Relaxed point defects in YGa2 (P6/mmm)

Each is one defect in a periodic cell, named by the atoms that it adds and removes. Nearby atoms may have rearranged, and its site needn't be the most stable one. Unless it was free, the lattice is the bulk crystal's, which may come from another functional.

K in place of one Y atom (Ga32KY15), relaxed in r2SCAN:
48
Lattice="-6.2637 3.6163 -8.2704 2.0879 -10.849 0 4.1758 -21.698 16.5408" pbc="T T T"
Ga -4.175 -2.408 -6.221
Ga -4.176 -4.802 -6.111
Y -2.088 -3.616 -4.135
Y -4.176 0 -4.135
Ga -2.105 -1.216 -2.159
Ga -0.015 -9.635 -2.107
Ga -2.091 -8.437 -2.082
Ga -2.09 -6.028 -2.065
Ga -4.175 -4.823 -2.065
Ga -2.09 -13.262 -2.05
Y -2.113 -10.847 0
Y -0.014 -7.212 0
Y -2.1 -3.637 0
K 0 0 0
Ga -2.09 -13.262 2.05
Ga -0.001 -4.825 2.05
Ga -0.002 -16.877 2.065
Ga -2.087 -15.672 2.065
Ga -0.015 -9.635 2.107
Ga -2.091 -8.437 2.082
Ga 2.088 -13.28 2.159
Ga -0.017 -12.065 2.159
Y 0 -14.465 4.135
Y -2.088 -10.849 4.135
Y 2.088 -10.849 4.132
Y 0 -7.232 4.135
Ga 0.017 -16.866 6.111
Ga -2.088 -15.651 6.111
Ga 0.001 -24.106 6.221
Ga 2.091 -20.494 6.189
Ga 0.015 -19.296 6.163
Ga 2.09 -15.669 6.221
Ga 2.087 -13.258 6.205
Ga 0.002 -12.054 6.205
Y 0.014 -21.718 8.27
Y 2.113 -18.084 8.27
Y 0.012 -14.445 8.27
Y 2.088 -10.849 8.27
Ga 4.175 -24.107 10.335
Ga 2.09 -22.903 10.335
Ga 2.09 -15.669 10.32
Ga 2.105 -27.715 10.43
Ga 2.091 -20.494 10.352
Ga 0.015 -19.296 10.377
Y 4.176 -21.698 12.409
Y 2.088 -18.081 12.406
Ga 4.176 -24.129 14.381
Ga 4.175 -26.523 14.491
